Relaxed structures: amorphous Al62B20Si18 oxynitride with 50% N

A learned potential made each cell by melting and quenching, and DFT then relaxed it at 0 K.

A cell of the glass, with its volume free (Al27B9N28O28Si8), relaxed in r2SCAN+rVV10:
100
Lattice="10.2895 0 0 0 10.2895 0 0 0 10.2895" pbc="T T T"
Al 6.16 3.575 0.038
Al 1.544 5.191 0.019
O 4.702 9.809 0.348
N 3.01 4.24 0.422
N 3.599 1.779 0.49
O 0.021 4.476 0.469
O 7.766 4.058 0.558
N 8.533 9.431 0.642
N 6.36 7.474 0.851
Al 5.362 1.155 1.034
Al 4.668 6.945 1.133
O 8.23 1.504 1.225
O 2.976 7.932 1.23
B 8.891 0.233 1.495
N 1.025 2.025 1.687
O 5.863 2.992 1.767
Al 7.685 8.238 1.752
Si 2.664 1.709 2.004
Al 0.401 3.691 2.026
Al 3.656 9.419 2.03
B 0.821 0.694 2.231
Al 3.195 4.398 2.244
Al 7.643 3.324 2.421
O 4.414 5.669 2.373
N 2.182 0.119 2.543
N 9.877 0.051 2.537
N 5.088 0.514 2.739
N 1.552 4.978 2.7
O 9.3 3.542 2.99
O 4.602 8.166 3.026
N 3.43 2.765 3.132
Al 5.298 2.315 3.418
N 8.263 8.628 3.395
B 9.632 9.169 3.427
O 7.335 4.745 3.661
O 7.1 2.129 3.788
Al 4.129 6.648 3.803
B 1.344 5.693 3.934
Al 5.132 9.557 4.054
Al 9.016 4.585 4.438
N 0.336 8.727 4.408
N 0.036 5.863 4.536
N 2.565 6.313 4.638
O 3.497 9.674 4.744
Al 1.706 9.942 4.674
O 1.316 1.426 4.858
Al 2.94 2.646 4.943
N 5.1 3.39 5.122
Al 6.346 4.755 5.112
O 5.411 6.343 5.051
Al 7.898 8.931 5.206
Al 7.893 1.705 5.286
Si 10.166 7.343 5.404
N 6.031 9.024 5.536
O 8.49 0.197 5.665
N 9.248 3.006 5.711
O 4.035 1.498 5.954
B 5.207 2.27 5.983
N 1.795 3.522 6.046
Si 0.583 2.325 6.075
N 8.63 7.525 6.075
Si 5.471 7.606 6.162
Si 2.633 6.665 6.292
N 7.692 4.763 6.422
Al 3.683 10.004 6.494
O 6.388 1.768 6.604
O 3.856 7.851 6.571
O 1.932 9.853 6.568
B 8.592 3.749 6.805
N 1.063 7.069 6.84
O 3.436 5.511 7.295
Al 7.951 6.412 7.281
O 6.11 6.812 7.464
N 0.315 1.521 7.59
Al 2.398 4.023 7.616
O 4.524 0.186 8.026
Al 0.916 10.034 7.985
Al 6.27 0.693 8.128
O 8.935 3.361 8.178
B 9.474 1.94 8.305
Si 0.419 6.453 8.293
Al 4.787 5.969 8.448
O 9.82 9.064 8.435
O 1.175 4.922 8.529
N 6.957 9.359 8.627
O 3.089 2.803 8.679
N 9.102 6.143 8.681
N 8.672 1.129 9.132
O 5.528 4.626 9.171
Si 8.531 9.622 9.222
N 2.157 9.562 9.321
Al 3.522 0.421 9.475
N 4.195 7.331 9.5
Al 8.952 4.606 9.66
O 1.369 6.946 9.712
N 6.366 1.744 9.805
Al 5.79 8.52 9.757
Si 2.639 8.065 9.884
B 3.224 3.017 10.035
B 7.755 1.541 10.162

A cell of the glass, with its volume free (Al27B9N28O28Si8), relaxed in r2SCAN+rVV10:
100
Lattice="10.3157 0 0 0 10.3157 0 0 0 10.3157" pbc="T T T"
N 1.638 7.69 0.006
Al 7.863 4.093 0.121
Al 1.589 1.846 0.269
N 9.671 4.121 0.339
N 2.419 0.215 0.62
O 3.837 4.302 0.69
Al 6.438 10.033 0.699
O 5.257 1.05 0.86
B 7.334 6.488 0.942
O 8.371 7.548 0.874
N 7.857 0.791 1.008
Si 1.699 9.06 1.009
Al 9.618 0.675 1.087
O 6.53 3.609 1.123
O 4.412 6.816 1.055
Al 5.365 5.055 1.348
O 0.053 9.295 1.533
Al 6.632 1.966 1.678
Al 3.757 0.879 1.788
N 0.392 2.002 1.826
O 5.612 8.999 1.849
Si 10.217 3.645 1.926
Si 4.369 8.074 2.132
N 2.761 2.32 2.235
N 6.793 6.162 2.212
Al 3.012 4.075 2.328
N 2.698 8.493 2.324
Al 9.3 8.084 2.421
O 1.204 4.57 2.597
B 1.544 1.69 2.7
N 8.941 3.7 3.036
N 4.569 4.762 3.087
Al 8.09 5.269 3.208
O 9.468 6.452 3.176
N 6.198 1.99 3.381
B 2.68 7.535 3.398
O 8.405 9.053 3.458
O 4.253 0.46 3.605
N 1.444 0.716 3.689
Al 5.686 6.167 3.793
N 4.168 7.44 3.759
B 5.59 0.898 4.002
Al 5.532 3.512 4.039
O 1.759 6.832 4.006
Al 0.503 5.627 4.164
B 0.36 0.394 4.556
N 6.837 4.867 4.585
Al 9.118 2.85 4.685
Al 2.845 0.426 4.838
O 9.611 1.199 4.871
Al 7.466 9.196 4.858
N 6.212 0.193 5.103
N 6.281 7.588 5.092
Si 4.625 7.935 5.336
O 0.68 9.559 5.265
O 4.643 2.965 5.405
N 0.107 4.151 5.396
B 7.454 4.48 5.799
O 10.26 6.538 5.801
N 2.502 1.815 6.006
B 3.426 2.879 5.957
O 7.681 3.087 5.98
N 3.86 9.432 6.027
Al 0.008 8.275 6.163
O 3.872 6.89 6.448
Al 7.452 7.113 6.425
N 8.504 8.638 6.442
Si 5.287 0.126 6.494
Al 1.251 3.085 6.494
O 2.859 4.086 6.547
Si 9.889 5.153 6.827
N 8.089 5.382 6.784
Al 3.997 5.188 7.346
O 5.288 1.426 7.432
Al 3.042 8.357 7.399
O 6.138 9.361 7.413
Al 6.643 2.539 7.454
O 5.62 4.317 7.523
O 1.273 8.249 7.495
N 10.249 3.323 7.825
O 8.021 1.044 7.864
O 6.347 6.941 7.858
Al 7.977 9.619 7.919
Al 6.893 5.259 8.328
N 0.154 5.752 8.382
Si 5.716 8.274 8.606
Al 9.182 2.09 8.654
O 7.631 3.34 8.82
Al 0.532 7.452 8.945
N 4.107 8.342 8.894
N 3.359 5.503 8.981
O 9.273 8.477 9.122
Si 0.416 4.269 9.237
N 6.99 8.882 9.61
O 10.263 1.204 9.753
N 1.883 3.55 9.795
B 3.034 4.412 9.852
Al 3.319 7.035 9.936
B 8.242 8.259 9.976
N 7.051 5.74 10.094

A cell of the glass, with its volume free (Al28B8N28O28Si8), relaxed in r2SCAN+rVV10:
100
Lattice="10.3821 0 0 0 10.3821 0 0 0 10.3821" pbc="T T T"
B 2.407 0.099 0.032
N 2.298 2.792 0.048
O 1.88 9.215 0.131
B 1.145 3.67 0.305
Al 2.79 5.563 0.45
N 0.614 7.12 0.537
Si 9.659 2.015 0.759
O 8.265 9.558 0.752
B 0.24 5.775 1.016
Al 5.077 7.533 0.961
N 6.424 4.337 1.108
B 2.881 2.22 1.219
N 1.296 4.791 1.152
Al 4.882 0.408 1.269
N 2.994 0.691 1.28
N 3.308 7.174 1.347
Si 1.8 8.032 1.323
N 9.334 5.387 1.505
O 6.74 7.115 1.547
O 5.563 9.187 1.53
O 0.352 1.093 1.55
Al 7.558 5.588 1.693
N 8.492 2.322 1.935
Al 6.715 2.758 1.998
Al 7.494 8.662 1.972
O 3.196 2.908 2.323
Al 1.551 0.345 2.532
O 5.605 1.408 2.487
N 1.479 8.87 2.802
Si 9.504 4.96 3.15
Si 8.716 2.336 3.631
N 7.867 5.462 3.588
N 8.603 8.361 3.577
O 0.135 6.163 3.661
Al 3.683 3.372 3.882
Al 2.917 8.294 3.894
N 7.071 2.686 4.048
O 1.807 0.937 4.226
N 9.776 3.599 4.201
O 5.022 4.57 4.172
O 4.385 7.358 4.236
Al 0.246 8.197 4.181
Al 5.826 1.306 4.3
O 9.23 0.961 4.354
O 2.661 4.671 4.494
Si 8.183 6.91 4.463
O 3.741 9.768 4.507
Al 6.712 4.369 4.588
Al 1.288 5.625 4.854
Al 8.423 9.769 4.946
B 3.105 0.634 4.952
N 4.108 1.898 4.982
N 1.821 7.389 5.029
Al 4.046 5.788 5.053
O 6.706 7.221 5.085
Al 5.411 8.561 5.129
N 6.505 10.16 5.074
Al 0.454 0.804 5.548
N 10.291 9.45 5.565
N 9.063 6.658 5.914
Al 9.935 3.594 6.128
O 6.657 4.635 6.278
O 2.644 0.516 6.387
N 0.676 5.046 6.541
B 10.206 6.295 6.74
O 8.034 8.988 6.705
Al 3.843 1.896 6.842
Al 7.254 7.348 6.839
Al 2.183 7.395 6.788
N 0.017 1.997 6.854
N 3.573 5.939 6.857
N 5.532 8.228 7.022
Al 6.383 9.913 7.082
Al 9.761 8.788 7.191
O 8.673 3.747 7.629
N 0.423 7.305 7.595
N 4.912 0.696 7.741
Si 7.314 4.686 7.74
Al 2.342 4.785 7.689
Al 3.275 10.034 7.889
O 2.841 2.978 7.966
O 7.557 6.229 8.145
Al 4.461 7.176 8.074
N 2.913 8.287 8.225
Al 9.695 2.446 8.497
O 6.209 4.114 8.79
O 9.584 9.418 8.806
N 6.955 10.348 8.767
B 5.755 0.706 8.992
N 2.486 0.737 9.146
O 2.133 5.788 9.128
B 2.522 2.152 9.187
Al 1.317 7.457 9.206
Si 8.38 10.102 9.626
O 5.272 6.588 9.724
O 8.923 1.3 9.777
N 10.312 3.191 10.074
Si 5.56 4.808 10.121
O 5.357 1.213 10.194
O 4.046 4.489 10.35

A cell of the glass, with its volume free (Al27B9N28O28Si8), relaxed in r2SCAN+rVV10:
100
Lattice="10.4035 0 0 0 10.4035 0 0 0 10.4035" pbc="T T T"
O 2.263 3.526 0.057
Al 0.087 6.236 0.235
O 1.422 8.436 0.265
Al 6.994 1.57 0.441
N 5.868 5.588 0.515
N 3.933 7.129 0.549
Al 8.953 3.432 0.575
Al 3.201 8.738 0.582
O 3.353 1.561 0.89
Si 5.897 3.969 0.859
Al 0.048 9.362 0.913
N 9.224 7.531 1.032
B 4.841 6.341 1.295
Si 3.015 3.082 1.435
N 7.33 3.322 1.52
N 6.179 0.5 1.766
N 4.517 3.693 1.849
O 0.795 5.669 1.892
Al 4.37 0.732 2.109
O 3.679 9.488 2.105
B 6.953 9.897 2.179
B 8.734 7.875 2.326
O 9.624 3.524 2.382
N 0.109 9.97 2.606
N 1.904 3.17 2.719
N 7.802 8.997 2.656
Si 0.623 4.242 2.756
N 4.704 6.067 2.758
B 4.447 4.673 2.943
Al 7.903 3.611 3.299
Al 0.647 6.708 3.402
O 3.792 1.556 3.59
N 9.399 7.459 3.566
Al 3.12 8.814 3.616
O 2.276 7.27 3.794
B 0.777 10.353 3.792
Al 9.231 9.389 3.986
Si 2.911 2.916 4.149
O 2.131 10.185 4.05
N 3.849 4.299 4.204
O 0.524 5.038 4.223
O 7.279 2.409 4.338
O 8.195 5.054 4.378
Al 3.712 6.109 4.39
Al 8.028 6.957 4.919
N 10.387 0.135 4.983
O 6.351 7.54 5.021
N 4.169 9.179 5.08
Al 3.282 0.567 5.243
Al 9.625 4.999 5.525
O 6.721 10.324 5.513
N 2.167 2.376 5.586
Si 5.769 8.922 5.601
Al 6.372 1.832 5.656
N 8.528 8.776 5.71
O 4.644 1.587 5.905
N 3.756 6.455 6.156
B 7.916 9.902 6.289
N 9.213 6.566 6.396
B 9.508 7.982 6.501
Si 0.579 10.198 6.553
Al 3.672 8.161 6.712
Al 0.702 2.644 6.817
O 2.279 10.338 6.752
Al 3.493 2.625 6.933
N 9.988 4.026 6.976
B 4.198 5.53 7.129
O 4.145 4.191 7.202
N 0.186 8.654 7.159
N 6.661 2.651 7.302
O 5.369 8.899 7.265
O 8.103 0.161 7.404
O 0.04 1.082 7.517
B 7.033 3.86 7.73
Al 9.205 5.36 8.108
O 1.821 2.988 8.198
N 3.876 1.372 8.337
N 7.365 5.031 8.28
N 2.793 8.387 8.293
O 4.685 6.146 8.37
Si 3.038 10.146 8.546
Al 5.629 1.826 8.591
Al 0.995 7.832 8.624
Al 9.088 0.658 8.775
Al 5.871 9.283 9.039
O 9.622 7.053 9.073
Al 1.191 4.349 9.191
N 1.59 6.113 9.219
Al 6.29 6.204 9.25
Al 3.301 6.748 9.313
O 6.513 0.503 9.381
N 6.985 7.917 9.422
O 1.809 0.357 9.462
Al 2.585 1.935 9.558
O 4.233 9.669 9.79
N 9.9 4.573 9.942
Si 8.574 8.154 9.902
N 9.325 9.67 9.902
O 8.643 1.911 10.062
O 5.777 2.806 10.065

A cell of the glass, with its volume free (Al27B9N28O28Si8), relaxed in r2SCAN+rVV10:
100
Lattice="10.3477 0 0 0 10.3477 0 0 0 10.3477" pbc="T T T"
N 2.007 7.165 0.011
Al 6.582 1.965 0.062
Al 9.428 2.429 0.2
Al 6.247 6.314 0.177
N 9.928 4.249 0.356
N 9.561 7.097 0.42
N 5.807 0.235 0.52
Al 8.66 5.524 0.568
N 5.493 7.929 0.585
O 5.041 2.637 0.686
Al 3.763 7.031 0.716
N 2.434 3.763 0.795
O 0.395 9.634 0.769
Al 1.463 0.662 1.036
B 8.271 0.824 1.05
Al 4.207 4.098 1.104
O 0.376 1.987 1.34
Al 0.825 6.687 1.433
N 7.975 2.198 1.514
Al 4.539 1.071 1.618
Al 9.346 8.611 1.55
O 7.229 5.598 1.661
Al 0.806 3.69 1.844
Al 6.491 9.204 1.774
O 8.231 10.021 1.775
N 2.851 0.584 2.11
O 3.375 6.527 2.385
O 7.794 7.937 2.424
O 0.962 5.334 2.6
O 0.241 7.924 2.631
O 4.75 4.425 2.823
B 8.236 2.789 2.852
O 9.585 3.292 3.075
Si 7.302 6.538 3.093
O 4.686 1.875 3.222
O 5.726 9.581 3.29
Si 4.379 5.885 3.516
Al 2.94 1.659 3.569
O 1.861 3.225 3.637
N 5.705 6.91 3.584
N 7.369 3.034 3.913
Al 5.545 3.109 4.072
Al 1.655 5.062 4.29
Al 0.475 8.069 4.292
Al 0.244 2.837 4.432
N 8.274 6.084 4.395
Si 5.502 8.435 4.404
O 0.502 1.214 4.739
O 1.616 9.34 4.672
B 2.986 9.582 4.829
O 1.334 6.706 4.934
Al 7.674 4.439 5.038
N 3.873 8.497 4.961
N 3.54 5.495 5.078
N 2.977 0.665 5.207
O 5.954 4.725 5.15
B 1.359 0.467 5.513
O 0.374 4.294 5.478
O 9.699 8.515 5.546
Al 8.205 7.495 5.649
N 4.452 2.877 5.743
Al 2.872 7.145 5.757
N 6.586 8.383 5.768
Si 4.674 4.493 6.137
O 5.467 0.395 6.404
Si 4.133 1.347 6.358
O 1.032 0.129 6.787
Al 9.775 5.113 6.777
N 8.171 4.064 6.89
O 8.856 6.629 7.032
Al 0.486 8.856 6.986
Si 5.867 9.274 7.028
O 8.591 1.11 7.309
N 2.173 7.731 7.395
N 5.341 4.946 7.714
O 3.491 1.31 7.839
Si 8.399 2.583 7.87
N 4.574 8.736 8.033
B 3.133 8.716 8.087
Si 6.969 4.571 8.233
O 3.078 5.117 8.299
O 6.937 9.413 8.356
N 0.212 5.42 8.453
N 9.864 8.724 8.531
Al 8.61 10.155 8.534
O 9.862 3.019 8.701
Al 1.863 6.282 8.689
B 2.683 0.705 8.783
B 4.353 5.158 8.773
Al 9.173 6.97 8.82
N 7.112 3.002 8.939
N 2.474 9.644 8.976
B 10.217 4.3 9.283
N 7.591 5.813 9.323
Al 5.493 9.258 9.614
N 2.081 1.552 9.764
Al 1.023 8.756 9.751
N 8.548 0.873 10.005
N 4.649 5.447 10.208
B 2.342 2.736 10.306

A cell of the glass, with its volume free (Al27B9N28O28Si8), relaxed in r2SCAN+rVV10:
100
Lattice="10.4094 0 0 0 10.4094 0 0 0 10.4094" pbc="T T T"
O 8.384 0.104 0.418
Al 0.833 1.92 0.374
O 10.116 5.476 0.586
Al 3.27 2.705 0.752
O 6.874 5.332 0.835
B 8.327 1.339 1.048
N 9.444 2.292 1.103
Al 1.577 9.434 1.13
Al 5.653 1.041 1.206
Si 6.603 8.36 1.261
O 5.915 9.771 1.305
O 2.436 6.075 1.375
O 1.687 3.085 1.615
O 0.432 8.076 1.581
O 0.764 0.46 1.651
Al 0.73 6.304 1.679
N 5.359 7.349 1.81
O 3.049 8.938 1.797
N 7.242 1.65 2.008
O 4.335 1.969 2.005
Si 5.903 5.725 2.022
O 4.641 4.783 2.193
N 7.917 7.967 2.388
Si 4.211 8.29 2.649
Al 10.021 1.296 2.701
Al 9.58 8.633 2.668
Al 3.197 5.463 2.89
B 6.819 2.436 2.998
O 0.817 5.439 3.213
B 7.508 6.94 3.154
Al 1.307 3.615 3.252
O 9.341 10.21 3.416
N 6.874 5.842 3.528
Al 4.266 2.584 3.719
O 3.574 7.065 3.656
O 4.83 9.37 3.68
N 6.108 3.055 3.924
N 2.945 3.962 3.997
N 0.18 2.402 4.108
O 10.224 7.897 4.201
Al 6.345 4.604 4.832
Al 0.291 6.221 4.837
N 3.903 1.37 5.006
Al 9.728 9.457 5.049
Si 4.351 10.162 5.038
B 10.006 3.272 5.289
N 9.774 4.652 5.272
O 0.578 0.175 5.421
B 0.267 1.474 5.381
Al 3.278 7.409 5.382
O 4.832 5.245 5.593
N 3.058 9.183 5.601
Al 3.07 4.643 5.725
N 1.904 6.201 5.755
B 8.693 5.27 5.943
O 5.66 10.014 6.004
N 8.347 9.032 6.085
N 7.425 4.758 6.236
O 9.031 6.646 6.153
N 10.086 2.322 6.349
B 8.084 7.657 6.419
Al 3.634 1.815 6.769
B 2.403 9.653 6.755
Si 6.817 9.336 6.889
N 6.761 7.568 7.03
Al 5.536 6.189 7.06
O 3.886 7.025 7.095
N 3.035 3.567 7.218
O 1.427 8.64 7.377
N 2.65 0.413 7.53
Al 2.106 6.854 7.481
O 5.219 2.147 7.724
Al 7.484 4.159 7.95
Al 9.665 1.961 8.108
N 7.017 10.217 8.318
O 10.078 0.247 8.405
N 7.901 2.454 8.479
Al 4.552 3.728 8.504
N 5.857 5.031 8.491
Si 6.536 1.433 8.621
Si 0.368 9.228 8.607
Al 1.828 3.91 8.658
N 1.474 5.892 8.881
N 8.587 5.2 9.038
N 9.63 8.139 9.103
Si 2.914 0.125 9.198
N 0.33 3.013 9.267
Al 10.024 6.331 9.327
N 4.251 9.55 9.366
Al 8.186 9.337 9.465
B 4.198 8.28 9.553
Al 7.013 6.027 9.651
O 1.596 9.401 9.74
O 4.118 7.012 9.751
N 3.362 4.031 9.886
O 5.77 1.711 10.045
Al 2.938 5.779 10.132
N 2.552 1.328 10.249
O 7.128 7.889 10.17
Al 9.389 3.904 10.264
